Relaxed structures: I4/mcm TiSb2(112) on Fm-3m Rh(111)

1 cell of TiSb2(112) on 8 of Rh(111), with [11-1] along [10-1]; the film is strained by −1.6% and −3.1% in the plane and +2.4% along its normal. The learned potential PET-MAD placed the film on the substrate, for up to three pairs of terminations. DFT then relaxed up to 6 Å on each side of the interface, with the rest of the substrate held and the rest of the film rigid, and the same atoms of each slab alone.

The interface (48 Rh, 20 Sb and 10 Ti atoms), relaxed in r2SCAN+rVV10:
78
Lattice="5.3662 0 0 0 9.2946 0 0 0 38.4" pbc="T T F"
Rh 1.344 0.774 7.157
Rh 4.027 0.774 7.157
Rh 0.002 3.098 7.157
Rh 2.685 3.098 7.157
Rh 1.344 5.421 7.157
Rh 4.027 5.421 7.157
Rh 0.002 7.745 7.157
Rh 2.685 7.745 7.157
Rh 0.001 1.547 9.296
Rh 2.684 1.547 9.296
Rh 1.342 3.871 9.296
Rh 4.026 3.871 9.296
Rh 0.001 6.194 9.296
Rh 2.684 6.194 9.296
Rh 1.342 8.518 9.296
Rh 4.026 8.518 9.296
Rh 0.006 0.005 11.459
Rh 2.689 0.005 11.459
Rh 1.347 2.328 11.459
Rh 4.031 2.328 11.459
Rh 0.006 4.652 11.459
Rh 2.689 4.652 11.459
Rh 1.347 6.976 11.459
Rh 4.031 6.976 11.459
Rh 1.342 0.763 13.643
Rh 4.038 0.753 13.649
Rh 0.004 3.091 13.635
Rh 2.693 3.087 13.636
Rh 1.349 5.421 13.672
Rh 4.028 5.41 13.662
Rh 0.004 7.729 13.656
Rh 2.691 7.732 13.652
Rh 0.006 1.532 15.812
Rh 2.695 1.505 15.783
Rh 1.348 3.858 15.788
Rh 4.031 3.865 15.825
Rh 2.697 6.194 15.847
Rh 1.342 8.502 15.811
Rh 5.365 6.184 15.853
Rh 4.036 8.506 15.863
Rh 1.397 2.322 17.9
Rh 3.963 2.329 17.943
Rh 1.344 6.956 18.023
Rh 5.355 0.007 18.094
Rh 5.347 4.627 18.073
Rh 2.693 4.653 18.079
Rh 4.026 6.961 18.077
Rh 2.692 9.289 18.091
Sb 0.031 2.256 20.052
Sb 1.333 5.441 20.223
Sb 1.337 8.416 20.23
Ti 4.01 4.617 20.294
Ti 4.011 9.211 20.316
Sb 2.579 2.262 21.201
Sb 4.034 6.899 21.988
Sb 5.185 0.806 22.949
Sb 5.189 3.697 22.939
Ti 2.524 4.585 22.87
Ti 2.521 9.217 22.878
Sb 1.044 6.897 23.621
Sb 2.568 2.25 24.65
Ti 1.105 4.598 25.401
Sb 3.79 5.47 25.395
Sb 3.784 8.324 25.404
Ti 1.101 9.196 25.399
Sb 5.005 2.25 26.154
Sb 1.131 6.896 27.186
Sb 2.323 0.829 27.897
Sb 2.319 3.667 27.907
Ti 5.018 4.538 27.926
Ti 5.024 9.256 27.929
Sb 3.571 6.897 28.674
Sb 5.117 2.246 29.843
Ti 3.502 4.634 30.299
Ti 3.498 9.159 30.296
Sb 0.758 5.452 30.665
Sb 0.748 8.338 30.67
Sb 2.502 2.251 31.258

The strained slab of I4/mcm TiSb2(112) alone (20 Sb and 10 Ti atoms), relaxed in r2SCAN+rVV10:
30
Lattice="5.3662 0 0 0 9.2946 0 0 0 25.6" pbc="T T F"
Sb 5.068 2.134 6.941
Sb 1.428 5.339 7.555
Sb 1.426 8.224 7.558
Ti 4.028 4.533 7.891
Ti 4.026 9.03 7.89
Sb 2.436 2.135 8.325
Sb 3.998 6.781 9.531
Sb 5.209 0.721 10.316
Sb 5.208 3.545 10.319
Ti 2.504 4.418 10.276
Ti 2.504 9.144 10.278
Sb 1.046 6.78 11.03
Sb 2.562 2.133 12.058
Ti 1.087 4.481 12.802
Sb 3.771 5.354 12.796
Sb 3.766 8.207 12.805
Ti 1.083 9.079 12.8
Sb 4.986 2.134 13.555
Sb 1.112 6.779 14.588
Sb 2.305 0.713 15.298
Sb 2.301 3.551 15.308
Ti 5 4.422 15.327
Ti 5.005 9.14 15.33
Sb 3.552 6.781 16.076
Sb 5.098 2.13 17.244
Ti 3.484 4.518 17.7
Ti 3.479 9.043 17.697
Sb 0.739 5.335 18.066
Sb 0.73 8.221 18.071
Sb 2.484 2.134 18.659

The interface (48 Rh, 20 Sb and 10 Ti atoms), relaxed in r2SCAN+rVV10:
78
Lattice="5.3662 0 0 0 9.2946 0 0 0 38.4" pbc="T T F"
Rh 1.344 0.774 6.982
Rh 4.027 0.774 6.982
Rh 0.002 3.098 6.982
Rh 2.685 3.098 6.982
Rh 1.344 5.421 6.982
Rh 4.027 5.421 6.982
Rh 0.002 7.745 6.982
Rh 2.685 7.745 6.982
Rh 0.001 1.547 9.121
Rh 2.684 1.547 9.121
Rh 1.342 3.871 9.121
Rh 4.026 3.871 9.121
Rh 0.001 6.194 9.121
Rh 2.684 6.194 9.121
Rh 1.342 8.518 9.121
Rh 4.026 8.518 9.121
Rh 0.006 0.005 11.284
Rh 2.689 0.005 11.284
Rh 1.347 2.328 11.284
Rh 4.031 2.328 11.284
Rh 0.006 4.652 11.284
Rh 2.689 4.652 11.284
Rh 1.347 6.976 11.284
Rh 4.031 6.976 11.284
Rh 1.349 0.784 13.474
Rh 4.033 0.78 13.458
Rh 0.001 3.106 13.493
Rh 2.692 3.107 13.485
Rh 1.346 5.415 13.468
Rh 4.025 5.416 13.471
Rh 0 7.746 13.468
Rh 2.692 7.745 13.467
Rh 0.006 1.566 15.638
Rh 2.697 1.578 15.629
Rh 0.009 6.177 15.605
Rh 2.691 6.183 15.643
Rh 1.349 8.515 15.612
Rh 4.024 8.529 15.626
Rh 1.353 3.892 15.675
Rh 4.029 3.906 15.707
Rh 0.017 0.032 17.78
Rh 1.354 2.312 17.781
Rh 1.337 6.999 17.805
Rh 4.022 7.009 17.791
Rh 2.659 9.289 17.83
Rh 4.031 2.359 17.881
Rh 0.017 4.654 18.019
Rh 2.678 4.671 18.103
Ti 2.626 7.477 19.82
Sb 4.043 0.798 19.934
Sb 5.327 6.482 20.034
Ti 3.807 3.974 20.091
Sb 1.155 3.198 20.207
Sb 1.318 0.153 21.327
Sb 2.513 6.001 22.06
Sb 3.829 1.686 23.037
Ti 2.544 8.534 23.722
Ti 2.565 4.014 23.843
Sb 5.276 4.864 23.756
Sb 5.225 7.734 23.768
Sb 1.04 1.678 24.46
Sb 2.583 6.319 25.558
Sb 3.789 0.246 26.303
Sb 3.784 3.1 26.312
Ti 1.101 3.972 26.308
Ti 1.105 8.668 26.309
Sb 5.009 6.321 27.058
Sb 1.145 1.672 28.091
Sb 2.323 4.911 28.814
Sb 2.318 7.726 28.826
Ti 5.019 8.601 28.847
Ti 5.024 4.041 28.854
Sb 3.599 1.673 29.563
Sb 4.725 6.316 30.749
Ti 3.553 3.923 31.169
Ti 3.563 8.714 31.169
Sb 0.817 0.18 31.576
Sb 0.803 3.161 31.585

The strained slab of I4/mcm TiSb2(112) alone (20 Sb and 10 Ti atoms), relaxed in r2SCAN+rVV10:
30
Lattice="5.3662 0 0 0 9.2946 0 0 0 25.6" pbc="T T F"
Sb 3.471 1.684 6.776
Sb 5.049 6.332 7.537
Sb 1.303 0.244 8.384
Sb 1.303 3.125 8.385
Ti 3.982 3.88 8.499
Ti 3.982 8.783 8.499
Sb 2.449 6.331 8.928
Sb 3.998 1.684 10.277
Ti 2.532 4.05 10.988
Sb 5.23 4.913 10.957
Sb 5.231 7.748 10.957
Ti 2.532 8.612 10.987
Sb 1.085 1.683 11.749
Sb 2.59 6.33 12.75
Sb 3.796 0.257 13.495
Sb 3.791 3.111 13.504
Ti 1.108 3.983 13.5
Ti 1.111 8.679 13.501
Sb 5.016 6.332 14.25
Sb 1.152 1.683 15.283
Ti 5.03 4.052 16.046
Sb 2.33 4.922 16.006
Sb 2.325 7.737 16.018
Ti 5.026 8.611 16.039
Sb 3.606 1.684 16.755
Sb 4.732 6.326 17.941
Ti 3.56 3.934 18.361
Ti 3.57 8.725 18.361
Sb 0.824 0.19 18.768
Sb 0.81 3.172 18.777

The interface (48 Rh, 20 Sb and 10 Ti atoms), relaxed in r2SCAN+rVV10:
78
Lattice="5.3662 0 0 0 9.2946 0 0 0 38.4" pbc="T T F"
Rh 1.344 0.774 6.574
Rh 4.027 0.774 6.574
Rh 0.002 3.098 6.574
Rh 2.685 3.098 6.574
Rh 1.344 5.421 6.574
Rh 4.027 5.421 6.574
Rh 0.002 7.745 6.574
Rh 2.685 7.745 6.574
Rh 0.001 1.547 8.713
Rh 2.684 1.547 8.713
Rh 1.342 3.871 8.713
Rh 4.026 3.871 8.713
Rh 0.001 6.194 8.713
Rh 2.684 6.194 8.713
Rh 1.342 8.518 8.713
Rh 4.026 8.518 8.713
Rh 0.006 0.005 10.876
Rh 2.689 0.005 10.876
Rh 1.347 2.328 10.876
Rh 4.031 2.328 10.876
Rh 0.006 4.652 10.876
Rh 2.689 4.652 10.876
Rh 1.347 6.976 10.876
Rh 4.031 6.976 10.876
Rh 0.01 3.09 13.047
Rh 2.689 3.088 13.049
Rh 1.341 0.773 13.072
Rh 4.032 0.778 13.059
Rh 1.351 5.437 13.07
Rh 4.03 5.435 13.062
Rh 0.006 7.766 13.088
Rh 2.69 7.764 13.078
Rh 4.039 3.847 15.178
Rh 1.355 3.867 15.184
Rh 0.018 6.223 15.245
Rh 2.688 6.225 15.248
Rh 0.004 1.556 15.269
Rh 2.683 1.55 15.255
Rh 1.35 8.511 15.312
Rh 4.033 8.537 15.267
Rh 0.007 4.669 17.302
Rh 2.72 4.666 17.313
Rh 2.696 0.002 17.411
Rh 3.998 2.328 17.447
Rh 1.386 2.332 17.495
Rh 4.056 7.027 17.452
Rh 0.022 9.288 17.483
Rh 1.381 6.99 17.791
Ti 1.362 4.287 19.271
Sb 4.054 5.388 19.431
Sb 5.294 1.743 19.598
Sb 1.314 6.946 20.505
Sb 2.603 0.633 21.578
Sb 2.559 3.482 21.735
Ti 5.239 4.398 21.737
Ti 5.251 9.143 21.651
Sb 3.764 6.817 22.311
Sb 5.28 2.113 23.426
Sb 1.15 8.228 24.138
Ti 3.809 4.5 24.163
Sb 1.131 5.383 24.17
Ti 3.822 9.082 24.194
Sb 2.346 2.138 24.915
Sb 3.852 6.799 25.929
Sb 5.043 0.728 26.709
Sb 5.066 3.558 26.675
Ti 2.382 4.42 26.675
Ti 2.367 9.172 26.664
Sb 0.931 6.818 27.375
Sb 2.449 2.132 28.635
Ti 0.954 4.571 29.121
Sb 3.65 5.426 29.098
Sb 3.581 8.26 29.227
Ti 0.93 9.036 29.197
Sb 5.043 2.125 30.114
Sb 0.677 6.964 31.093
Ti 5 4.543 31.433
Sb 2.272 4.543 31.848

The strained slab of I4/mcm TiSb2(112) alone (20 Sb and 10 Ti atoms), relaxed in r2SCAN+rVV10:
30
Lattice="5.3662 0 0 0 9.2946 0 0 0 25.92" pbc="T T F"
Sb 3.925 4.513 6.523
Ti 1.183 4.415 6.894
Sb 0.129 1.994 7.212
Sb 1.14 6.844 8.242
Sb 2.562 0.696 9.138
Ti 5.201 9.26 9.149
Ti 5.212 4.372 9.234
Sb 2.516 3.541 9.279
Sb 3.736 6.838 9.723
Sb 5.267 2.155 10.99
Ti 3.811 4.551 11.712
Sb 1.128 5.415 11.687
Sb 1.137 8.255 11.662
Ti 3.813 9.089 11.702
Sb 2.36 2.171 12.452
Sb 3.849 6.828 13.472
Sb 5.064 3.587 14.218
Ti 2.379 4.449 14.218
Ti 2.364 9.201 14.207
Sb 5.04 0.756 14.252
Sb 0.928 6.847 14.918
Sb 2.446 2.161 16.178
Sb 3.647 5.455 16.641
Ti 0.951 4.6 16.664
Ti 0.927 9.065 16.74
Sb 3.578 8.289 16.77
Sb 5.04 2.154 17.657
Sb 0.674 6.993 18.636
Ti 4.997 4.572 18.977
Sb 2.269 4.572 19.391
